Relaxed crystal structures

Hg8Zn3ReTe12 (P1), relaxed in r2SCAN+rVV10:
{"group": "P1", "cell": {"a": 7.818, "b": 10.09, "c": 10.087, "alpha": 95.46, "beta": 97.87, "gamma": 82.22}, "sites": [["Hg", "1a", 0.0011, 0.9151, 0.9156], ["Hg", "1a", 0.7485, 0.3391, 0.8357], ["Hg", "1a", 0.2462, 0.5007, 1.0013], ["Hg", "1a", 0.4883, 0.7579, 0.7587], ["Hg", "1a", 0.4934, 0.417, 0.419], ["Hg", "1a", 0.2528, 0.8401, 0.3421], ["Hg", "1a", 0.7458, 0.9948, 0.4971], ["Hg", "1a", 0.9949, 0.2612, 0.2596], ["Re", "1a", 0.5037, 0.0842, 0.0825], ["Zn", "1a", 0.7504, 0.6723, 0.1725], ["Zn", "1a", 0.9931, 0.5828, 0.5837], ["Zn", "1a", 0.2482, 0.1761, 0.6738], ["Te", "1a", 0.0631, 0.3973, 0.7599], ["Te", "1a", 0.8063, 0.5005, 0.3605], ["Te", "1a", 0.3245, 0.2899, 0.1801], ["Te", "1a", 0.5697, 0.571, 0.957], ["Te", "1a", 0.0495, 0.7271, 0.1145], ["Te", "1a", 0.793, 0.1431, 0.0308], ["Te", "1a", 0.5607, 0.902, 0.2499], ["Te", "1a", 0.3181, 1.0039, 0.8692], ["Te", "1a", 0.8136, 0.7989, 0.6846], ["Te", "1a", 0.0693, 0.0723, 0.4583], ["Te", "1a", 0.5479, 0.2236, 0.6113], ["Te", "1a", 0.2928, 0.644, 0.5307]]}

Hg8Zn3MoTe12 (P1), relaxed in r2SCAN+rVV10:
{"group": "P1", "cell": {"a": 7.854, "b": 10.251, "c": 9.919, "alpha": 96.1, "beta": 96.01, "gamma": 82.31}, "sites": [["Hg", "1a", 0.0011, 0.9151, 0.9156], ["Hg", "1a", 0.7813, 0.3305, 0.835], ["Hg", "1a", 0.2741, 0.5133, 0.984], ["Hg", "1a", 0.5164, 0.7622, 0.7593], ["Hg", "1a", 0.5382, 0.4101, 0.4219], ["Hg", "1a", 0.2895, 0.8259, 0.3397], ["Hg", "1a", 0.7856, 0.991, 0.4905], ["Hg", "1a", 1.0633, 0.2541, 0.2596], ["Mo", "1a", 0.5312, 0.077, 0.0829], ["Zn", "1a", 0.7881, 0.6542, 0.173], ["Zn", "1a", 1.0287, 0.5778, 0.5821], ["Zn", "1a", 0.28, 0.167, 0.6713], ["Te", "1a", 0.096, 0.3917, 0.754], ["Te", "1a", 0.8536, 0.4855, 0.3593], ["Te", "1a", 0.3669, 0.3142, 0.1701], ["Te", "1a", 0.6072, 0.5696, 0.949], ["Te", "1a", 0.0769, 0.7287, 0.1115], ["Te", "1a", 0.8373, 0.1523, 0.0406], ["Te", "1a", 0.6048, 0.8783, 0.2545], ["Te", "1a", 0.3209, 0.9966, 0.8603], ["Te", "1a", 0.8425, 0.7955, 0.6781], ["Te", "1a", 0.1097, 0.0647, 0.4507], ["Te", "1a", 0.5829, 0.2161, 0.6088], ["Te", "1a", 0.3307, 0.6372, 0.5309]]}

Hg8Zn3NiTe12 (P1), relaxed in r2SCAN+rVV10:
{"group": "P1", "cell": {"a": 7.728, "b": 10.049, "c": 10.07, "alpha": 96.19, "beta": 97.27, "gamma": 82.71}, "sites": [["Hg", "1a", 0.0011, 0.9151, 0.9156], ["Hg", "1a", 0.7487, 0.3262, 0.8345], ["Hg", "1a", 0.2464, 0.4888, 0.9927], ["Hg", "1a", 0.4918, 0.754, 0.7551], ["Hg", "1a", 0.4968, 0.4034, 0.4028], ["Hg", "1a", 0.2539, 0.8267, 0.3347], ["Hg", "1a", 0.7479, 0.9872, 0.4967], ["Hg", "1a", 0.9955, 0.2435, 0.2437], ["Ni", "1a", 0.4921, 0.0629, 0.0799], ["Zn", "1a", 0.7509, 0.6644, 0.1679], ["Zn", "1a", 0.9976, 0.5734, 0.575], ["Zn", "1a", 0.2471, 0.1668, 0.664], ["Te", "1a", 0.0607, 0.3896, 0.7501], ["Te", "1a", 0.8156, 0.4876, 0.3495], ["Te", "1a", 0.323, 0.2826, 0.1662], ["Te", "1a", 0.5705, 0.5658, 0.9484], ["Te", "1a", 0.0512, 0.7203, 0.1041], ["Te", "1a", 0.7772, 0.1348, 0.0225], ["Te", "1a", 0.5673, 0.89, 0.2515], ["Te", "1a", 0.3151, 1, 0.8559], ["Te", "1a", 0.8222, 0.7922, 0.6807], ["Te", "1a", 0.0702, 0.0635, 0.4459], ["Te", "1a", 0.5486, 0.2198, 0.6014], ["Te", "1a", 0.3023, 0.6341, 0.5231]]}

Hg8Zn3MnTe12 (P1), relaxed in r2SCAN+rVV10:
{"group": "P1", "cell": {"a": 7.81, "b": 10.107, "c": 10.106, "alpha": 95.72, "beta": 97.49, "gamma": 82.52}, "sites": [["Hg", "1a", 0.0011, 0.9151, 0.9156], ["Hg", "1a", 0.7503, 0.3364, 0.8329], ["Hg", "1a", 0.2457, 0.498, 0.9941], ["Hg", "1a", 0.4981, 0.7544, 0.756], ["Hg", "1a", 0.5008, 0.4168, 0.4178], ["Hg", "1a", 0.2501, 0.8318, 0.3368], ["Hg", "1a", 0.7498, 0.9944, 0.4986], ["Hg", "1a", 0.9991, 0.2566, 0.2555], ["Mn", "1a", 0.5008, 0.079, 0.0813], ["Zn", "1a", 0.7508, 0.6681, 0.1717], ["Zn", "1a", 0.9995, 0.5795, 0.5808], ["Zn", "1a", 0.2482, 0.17, 0.6664], ["Te", "1a", 0.0655, 0.3936, 0.7537], ["Te", "1a", 0.8148, 0.4951, 0.3577], ["Te", "1a", 0.3203, 0.3039, 0.1826], ["Te", "1a", 0.5717, 0.5691, 0.9528], ["Te", "1a", 0.0487, 0.7249, 0.108], ["Te", "1a", 0.8058, 0.1453, 0.0249], ["Te", "1a", 0.5663, 0.8892, 0.2594], ["Te", "1a", 0.3117, 0.9955, 0.851], ["Te", "1a", 0.8216, 0.7969, 0.6826], ["Te", "1a", 0.0705, 0.0686, 0.4494], ["Te", "1a", 0.5498, 0.2233, 0.607], ["Te", "1a", 0.2991, 0.6422, 0.5287]]}

Hg8Zn3FeTe12 (P1), relaxed in r2SCAN+rVV10:
{"group": "P1", "cell": {"a": 7.781, "b": 10.064, "c": 10.098, "alpha": 95.62, "beta": 97.7, "gamma": 82.5}, "sites": [["Hg", "1a", 0.0011, 0.9151, 0.9156], ["Hg", "1a", 0.7515, 0.3312, 0.8333], ["Hg", "1a", 0.2467, 0.4944, 0.992], ["Hg", "1a", 0.4977, 0.7535, 0.7545], ["Hg", "1a", 0.4973, 0.4127, 0.4124], ["Hg", "1a", 0.2517, 0.8323, 0.3348], ["Hg", "1a", 0.7465, 0.9914, 0.4942], ["Hg", "1a", 0.999, 0.2553, 0.2535], ["Fe", "1a", 0.4992, 0.0768, 0.0786], ["Zn", "1a", 0.7502, 0.6678, 0.1689], ["Zn", "1a", 0.9996, 0.5777, 0.5787], ["Zn", "1a", 0.2497, 0.1671, 0.6662], ["Te", "1a", 0.0648, 0.3907, 0.7519], ["Te", "1a", 0.8129, 0.4943, 0.3552], ["Te", "1a", 0.3221, 0.294, 0.1775], ["Te", "1a", 0.5722, 0.5662, 0.9508], ["Te", "1a", 0.0504, 0.7215, 0.1066], ["Te", "1a", 0.797, 0.1401, 0.0255], ["Te", "1a", 0.564, 0.8923, 0.2522], ["Te", "1a", 0.3161, 0.9952, 0.8544], ["Te", "1a", 0.8228, 0.7957, 0.6811], ["Te", "1a", 0.0697, 0.0669, 0.4489], ["Te", "1a", 0.55, 0.2213, 0.6052], ["Te", "1a", 0.3001, 0.6403, 0.5259]]}

Hg8Zn3FeTe12 (P1), relaxed in r2SCANh:
{"group": "P1", "cell": {"a": 7.774, "b": 10.153, "c": 10.191, "alpha": 94.66, "beta": 98.1, "gamma": 82.06}, "sites": [["Hg", "1a", 0.0011, 0.9151, 0.9156], ["Hg", "1a", 0.7528, 0.3296, 0.8304], ["Hg", "1a", 0.2459, 0.4939, 0.989], ["Hg", "1a", 0.4952, 0.7539, 0.7511], ["Hg", "1a", 0.4976, 0.4139, 0.413], ["Hg", "1a", 0.2528, 0.8289, 0.331], ["Hg", "1a", 0.7455, 0.9924, 0.4918], ["Hg", "1a", 0.9947, 0.2555, 0.2523], ["Fe", "1a", 0.4904, 0.0814, 0.0735], ["Zn", "1a", 0.7428, 0.6702, 0.1632], ["Zn", "1a", 0.9918, 0.5814, 0.5741], ["Zn", "1a", 0.2426, 0.1695, 0.6603], ["Te", "1a", 0.0611, 0.3936, 0.749], ["Te", "1a", 0.8085, 0.4951, 0.3505], ["Te", "1a", 0.3171, 0.2987, 0.1789], ["Te", "1a", 0.5692, 0.5651, 0.9457], ["Te", "1a", 0.0465, 0.7207, 0.1033], ["Te", "1a", 0.7948, 0.1413, 0.0227], ["Te", "1a", 0.5601, 0.8947, 0.2504], ["Te", "1a", 0.3109, 0.9947, 0.8479], ["Te", "1a", 0.819, 0.7984, 0.6803], ["Te", "1a", 0.0674, 0.0646, 0.444], ["Te", "1a", 0.5464, 0.2214, 0.6027], ["Te", "1a", 0.2959, 0.6407, 0.5239]]}

Hg8Zn3CoTe12 (P1), relaxed in r2SCAN+rVV10:
{"group": "P1", "cell": {"a": 7.768, "b": 10.057, "c": 10.057, "alpha": 95.61, "beta": 97.59, "gamma": 82.41}, "sites": [["Hg", "1a", 0.0011, 0.9151, 0.9156], ["Hg", "1a", 0.7515, 0.3301, 0.8354], ["Hg", "1a", 0.2482, 0.4923, 0.9961], ["Hg", "1a", 0.4948, 0.7547, 0.7557], ["Hg", "1a", 0.4984, 0.4125, 0.4139], ["Hg", "1a", 0.2518, 0.834, 0.3338], ["Hg", "1a", 0.745, 0.9913, 0.4922], ["Hg", "1a", 0.9969, 0.2526, 0.253], ["Co", "1a", 0.4981, 0.0782, 0.0797], ["Zn", "1a", 0.7487, 0.6691, 0.1692], ["Zn", "1a", 0.9985, 0.5783, 0.5795], ["Zn", "1a", 0.2496, 0.168, 0.6701], ["Te", "1a", 0.064, 0.3918, 0.7542], ["Te", "1a", 0.8133, 0.4942, 0.3552], ["Te", "1a", 0.3235, 0.291, 0.1786], ["Te", "1a", 0.5715, 0.5662, 0.9512], ["Te", "1a", 0.0498, 0.7215, 0.1069], ["Te", "1a", 0.792, 0.1388, 0.0279], ["Te", "1a", 0.5627, 0.895, 0.2489], ["Te", "1a", 0.3165, 0.9969, 0.8604], ["Te", "1a", 0.8202, 0.7967, 0.6812], ["Te", "1a", 0.0703, 0.0671, 0.4519], ["Te", "1a", 0.5495, 0.2209, 0.6067], ["Te", "1a", 0.2991, 0.6412, 0.5258]]}

Hg8Zn3TiTe12 (P1), relaxed in r2SCAN+rVV10:
{"group": "P1", "cell": {"a": 7.823, "b": 10.13, "c": 10.127, "alpha": 95.72, "beta": 97.47, "gamma": 82.54}, "sites": [["Hg", "1a", 0.0011, 0.9151, 0.9156], ["Hg", "1a", 0.751, 0.3393, 0.8313], ["Hg", "1a", 0.2464, 0.5007, 0.993], ["Hg", "1a", 0.4996, 0.7552, 0.7563], ["Hg", "1a", 0.502, 0.4195, 0.4195], ["Hg", "1a", 0.2515, 0.833, 0.3379], ["Hg", "1a", 0.7515, 0.9958, 0.4998], ["Hg", "1a", 0.9992, 0.2585, 0.2562], ["Ti", "1a", 0.5012, 0.0814, 0.0813], ["Zn", "1a", 0.7535, 0.6678, 0.1722], ["Zn", "1a", 1.0008, 0.5808, 0.5812], ["Zn", "1a", 0.2483, 0.1719, 0.6647], ["Te", "1a", 0.067, 0.3951, 0.7534], ["Te", "1a", 0.8161, 0.4964, 0.3586], ["Te", "1a", 0.3199, 0.3083, 0.184], ["Te", "1a", 0.5735, 0.5707, 0.9533], ["Te", "1a", 0.0503, 0.7261, 0.1088], ["Te", "1a", 0.8092, 0.1479, 0.0237], ["Te", "1a", 0.5688, 0.8882, 0.261], ["Te", "1a", 0.3106, 0.9965, 0.8485], ["Te", "1a", 0.8226, 0.7978, 0.6825], ["Te", "1a", 0.0712, 0.0698, 0.4489], ["Te", "1a", 0.5506, 0.2246, 0.6068], ["Te", "1a", 0.2998, 0.644, 0.5296]]}

Hg8Zn3RuTe12 (P1), relaxed in r2SCAN+rVV10:
{"group": "P1", "cell": {"a": 7.796, "b": 10.133, "c": 9.979, "alpha": 96.02, "beta": 97.09, "gamma": 82.45}, "sites": [["Hg", "1a", 0.0011, 0.9151, 0.9156], ["Hg", "1a", 0.7619, 0.3288, 0.8358], ["Hg", "1a", 0.255, 0.5004, 0.9962], ["Hg", "1a", 0.496, 0.7578, 0.7591], ["Hg", "1a", 0.5055, 0.4078, 0.4136], ["Hg", "1a", 0.2651, 0.8302, 0.3381], ["Hg", "1a", 0.7563, 0.9877, 0.4924], ["Hg", "1a", 1.0115, 0.2485, 0.253], ["Ru", "1a", 0.5055, 0.0754, 0.0835], ["Zn", "1a", 0.7602, 0.6612, 0.1715], ["Zn", "1a", 1.005, 0.5767, 0.5803], ["Zn", "1a", 0.2583, 0.1688, 0.6715], ["Te", "1a", 0.0734, 0.3921, 0.7553], ["Te", "1a", 0.8228, 0.4883, 0.3564], ["Te", "1a", 0.3329, 0.2914, 0.1709], ["Te", "1a", 0.581, 0.566, 0.9505], ["Te", "1a", 0.0558, 0.7246, 0.11], ["Te", "1a", 0.7948, 0.1401, 0.0303], ["Te", "1a", 0.5746, 0.8881, 0.2487], ["Te", "1a", 0.3185, 1.0001, 0.8658], ["Te", "1a", 0.8241, 0.7942, 0.6814], ["Te", "1a", 0.0814, 0.0645, 0.4531], ["Te", "1a", 0.559, 0.2174, 0.6069], ["Te", "1a", 0.3073, 0.6373, 0.5278]]}

Hg8Zn3RuTe12 (P1), no spin, relaxed in r2SCAN+rVV10:
{"group": "P1", "cell": {"a": 7.855, "b": 9.919, "c": 10.074, "alpha": 95.17, "beta": 98.89, "gamma": 83.29}, "sites": [["Hg", "1a", 0.0011, 0.9151, 0.9156], ["Hg", "1a", 0.7306, 0.3311, 0.844], ["Hg", "1a", 0.2222, 0.4973, 1.0098], ["Hg", "1a", 0.4677, 0.7575, 0.764], ["Hg", "1a", 0.4467, 0.4218, 0.4211], ["Hg", "1a", 0.2311, 0.8506, 0.3381], ["Hg", "1a", 0.7176, 0.9962, 0.4972], ["Hg", "1a", -0.0587, 0.2698, 0.2665], ["Ru", "1a", 0.4835, 0.1056, 0.0917], ["Zn", "1a", 0.7203, 0.6788, 0.1718], ["Zn", "1a", -0.0362, 0.5858, 0.5862], ["Zn", "1a", 0.2277, 0.177, 0.6808], ["Te", "1a", 0.0378, 0.3968, 0.7627], ["Te", "1a", 0.7618, 0.508, 0.3647], ["Te", "1a", 0.2705, 0.2868, 0.1888], ["Te", "1a", 0.5437, 0.5639, 0.9584], ["Te", "1a", 0.0235, 0.7256, 0.1155], ["Te", "1a", 0.7796, 0.1274, 0.031], ["Te", "1a", 0.5344, 0.9103, 0.2448], ["Te", "1a", 0.3133, 0.0056, 0.8788], ["Te", "1a", 0.7903, 0.8016, 0.6899], ["Te", "1a", 0.0434, 0.0737, 0.463], ["Te", "1a", 0.5231, 0.2249, 0.6128], ["Te", "1a", 0.2607, 0.6531, 0.5325]]}
